Relaxed structures: P63mc CdS(11-20) on Pm-3m CsPbF3(110)

2 cells of CdS(11-20) on 3 of CsPbF3(110), with [0001] along [1-10]; the film is strained by +0.4% and +0.2% in the plane and −0.2% along its normal. The learned potential PET-MAD placed the film on the substrate, for up to three pairs of terminations. DFT then relaxed up to 6 Å on each side of the interface, with the rest of the substrate held and the rest of the film rigid, and the same atoms of each slab alone.

The interface (36 Cd, 18 Cs, 54 F, 18 Pb and 36 S atoms), relaxed in r2SCAN+rVV10:
162
Lattice="0 6.7903 0 -14.4045 0 0 0 0 50.4" pbc="T T F"
F -12.004 2.374 6.59
F -7.203 2.374 6.59
F -2.401 2.374 6.59
Pb -12.008 0.246 7.313
Pb -7.207 0.246 7.313
Pb -2.405 0.246 7.313
Cs -9.604 3.562 7.607
Cs -4.803 3.562 7.607
Cs -0.001 3.562 7.607
F -14.403 0.367 7.699
F -9.601 0.367 7.699
F -4.8 0.367 7.699
F -12.019 5.195 9.022
F -7.217 5.195 9.022
F -2.416 5.195 9.022
F -12.006 1.35 9.235
F -7.204 1.35 9.235
F -2.403 1.35 9.235
Pb -11.996 3.43 10.706
Pb -7.195 3.43 10.706
Pb -2.393 3.43 10.706
Cs -14.4 0.016 10.755
Cs -9.599 0.016 10.755
Cs -4.798 0.016 10.755
F -14.387 3.486 10.911
F -9.585 3.486 10.911
F -4.784 3.486 10.911
F -12.004 1.698 12.392
F -7.202 1.698 12.392
F -2.401 1.698 12.392
F -12.004 5.093 12.392
F -7.202 5.093 12.392
F -2.401 5.093 12.392
Pb -12.004 0 14.09
F -9.603 0 14.09
Pb -7.202 0 14.09
F -4.801 0 14.09
Pb -2.401 0 14.09
F 0 0 14.09
Cs -9.603 3.395 14.09
Cs -4.801 3.395 14.09
Cs 0 3.395 14.09
F -12.004 1.698 15.787
F -7.202 1.698 15.787
F -2.401 1.698 15.787
F -12.004 5.093 15.787
F -7.202 5.093 15.787
F -2.401 5.093 15.787
Cs -9.603 0 17.485
Cs -4.801 0 17.485
Cs 0 0 17.485
Pb -12.004 3.395 17.485
F -9.603 3.395 17.485
Pb -7.202 3.395 17.485
F -4.801 3.395 17.485
Pb -2.401 3.395 17.485
F 0 3.395 17.485
F -12.004 1.698 19.183
F -7.202 1.698 19.183
F -2.401 1.698 19.183
F -12.004 5.093 19.183
F -7.202 5.093 19.183
F -2.401 5.093 19.183
F -14.373 0.093 20.643
F -9.559 0.081 20.598
F -4.776 0.105 20.615
Cs -9.588 3.329 20.676
Cs -0.014 3.34 20.657
Pb -7.183 0.039 20.831
Pb -2.386 0.021 20.836
Cs -4.846 3.39 20.898
Pb -11.999 6.735 20.918
F -11.995 4.405 21.844
F -2.704 4.921 22.436
F -11.96 1.812 22.529
F -7.176 1.925 22.516
F -2.52 1.832 22.553
F -7.045 5.101 22.728
F -0.05 3.684 23.614
F -9.565 3.728 23.654
Cs -9.518 0.363 23.788
F -12.032 5.995 23.884
Cs -4.803 0.054 23.991
Cs -0.009 0.561 23.984
F -4.836 3.519 23.992
Pb -12.012 3.755 23.954
Pb -2.396 3.594 24.205
Pb -7.3 3.587 24.35
F -2.011 5.747 25.185
F -7.829 5.576 25.581
S -8.885 1.809 27.034
S -1.83 1.808 27.068
S -11.405 5.223 27.053
S -4.537 5.151 27.135
Cd -9.058 6.096 27.346
Cd -2.248 6.139 27.362
Cd -10.995 2.887 27.673
Cd -3.949 2.859 27.726
Cd -0.632 2.621 29.138
S -0.671 5.18 29.117
Cd -12.632 5.984 29.092
S -12.643 1.759 29.188
Cd -7.844 2.558 29.202
S -5.464 1.695 29.322
S -7.889 5.102 29.341
Cd -5.502 5.926 29.297
S -1.823 1.744 31.239
Cd -1.813 5.979 31.248
S -9.101 1.735 31.281
Cd -11.495 2.587 31.315
S -11.544 5.134 31.26
S -4.213 5.12 31.334
Cd -9.157 5.982 31.336
Cd -4.22 2.578 31.363
S -12.694 1.72 33.356
S -5.492 1.72 33.356
Cd -7.896 2.561 33.358
Cd -0.694 2.561 33.358
S -7.89 5.114 33.356
S -0.687 5.114 33.356
Cd -12.704 5.956 33.355
Cd -5.502 5.956 33.355
S -9.093 1.72 35.426
S -1.891 1.72 35.426
Cd -11.497 2.561 35.428
Cd -4.295 2.561 35.428
S -11.491 5.114 35.426
S -4.288 5.114 35.426
Cd -9.103 5.956 35.425
Cd -1.901 5.956 35.425
S -12.694 1.72 37.496
S -5.492 1.72 37.496
Cd -7.896 2.561 37.497
Cd -0.694 2.561 37.497
S -7.89 5.114 37.496
S -0.687 5.114 37.496
Cd -12.704 5.956 37.495
Cd -5.502 5.956 37.495
Cd -11.468 2.596 39.515
Cd -4.266 2.596 39.515
Cd -9.117 5.99 39.514
Cd -1.915 5.99 39.514
S -9.075 1.75 39.589
S -1.873 1.75 39.589
S -11.51 5.146 39.584
S -4.308 5.146 39.584
S -12.658 1.753 41.601
S -5.456 1.753 41.601
S -7.928 5.149 41.602
S -0.726 5.149 41.602
Cd -7.856 2.58 41.704
Cd -0.654 2.58 41.704
Cd -12.726 5.975 41.698
Cd -5.524 5.975 41.698
Cd -11.083 2.901 43.19
Cd -3.881 2.901 43.19
Cd -9.499 6.295 43.195
Cd -2.297 6.295 43.195
S -8.975 1.814 43.812
S -1.772 1.814 43.812
S -11.61 5.21 43.809
S -4.408 5.21 43.809

The strained slab of P63mc CdS(11-20) alone (36 Cd and 36 S atoms), relaxed in r2SCAN+rVV10:
72
Lattice="0 6.7903 0 -14.4045 0 0 0 0 30.24" pbc="T T F"
S -8.961 1.803 6.734
S -1.758 1.803 6.734
S -11.602 5.195 6.739
S -4.4 5.195 6.739
Cd -11.071 2.887 7.355
Cd -3.869 2.887 7.355
Cd -9.493 6.285 7.351
Cd -2.291 6.285 7.351
Cd -7.843 2.569 8.843
Cd -0.641 2.569 8.843
Cd -12.716 5.962 8.849
Cd -5.514 5.962 8.849
S -12.644 1.742 8.946
S -5.442 1.742 8.946
S -7.919 5.139 8.944
S -0.716 5.139 8.944
S -9.063 1.74 10.958
S -1.861 1.74 10.958
Cd -11.457 2.583 11.032
Cd -4.255 2.583 11.032
S -11.501 5.135 10.963
S -4.298 5.135 10.963
Cd -9.106 5.978 11.03
Cd -1.904 5.978 11.03
Cd -12.694 5.947 13.049
Cd -5.492 5.947 13.049
S -12.685 1.71 13.05
S -5.482 1.71 13.05
Cd -7.886 2.551 13.051
Cd -0.684 2.551 13.051
S -7.88 5.105 13.05
S -0.677 5.105 13.05
S -9.084 1.71 15.12
S -1.881 1.71 15.12
Cd -11.487 2.551 15.121
Cd -4.285 2.551 15.121
S -11.481 5.105 15.12
S -4.279 5.105 15.12
Cd -9.093 5.947 15.119
Cd -1.891 5.947 15.119
S -12.685 1.71 17.19
S -5.482 1.71 17.19
Cd -7.886 2.551 17.191
Cd -0.684 2.551 17.191
S -7.88 5.105 17.19
S -0.677 5.105 17.19
Cd -12.694 5.947 17.189
Cd -5.492 5.947 17.189
Cd -11.458 2.587 19.209
Cd -4.256 2.587 19.209
Cd -9.107 5.981 19.208
Cd -1.905 5.981 19.208
S -9.066 1.74 19.283
S -1.863 1.74 19.283
S -11.501 5.137 19.278
S -4.298 5.137 19.278
S -12.648 1.743 21.294
S -5.446 1.743 21.294
S -7.918 5.139 21.296
S -0.716 5.139 21.296
Cd -7.846 2.571 21.398
Cd -0.644 2.571 21.398
Cd -12.716 5.965 21.392
Cd -5.514 5.965 21.392
Cd -11.073 2.892 22.884
Cd -3.871 2.892 22.884
Cd -9.49 6.285 22.889
Cd -2.287 6.285 22.889
S -8.965 1.805 23.506
S -1.762 1.805 23.506
S -11.6 5.201 23.503
S -4.398 5.201 23.503
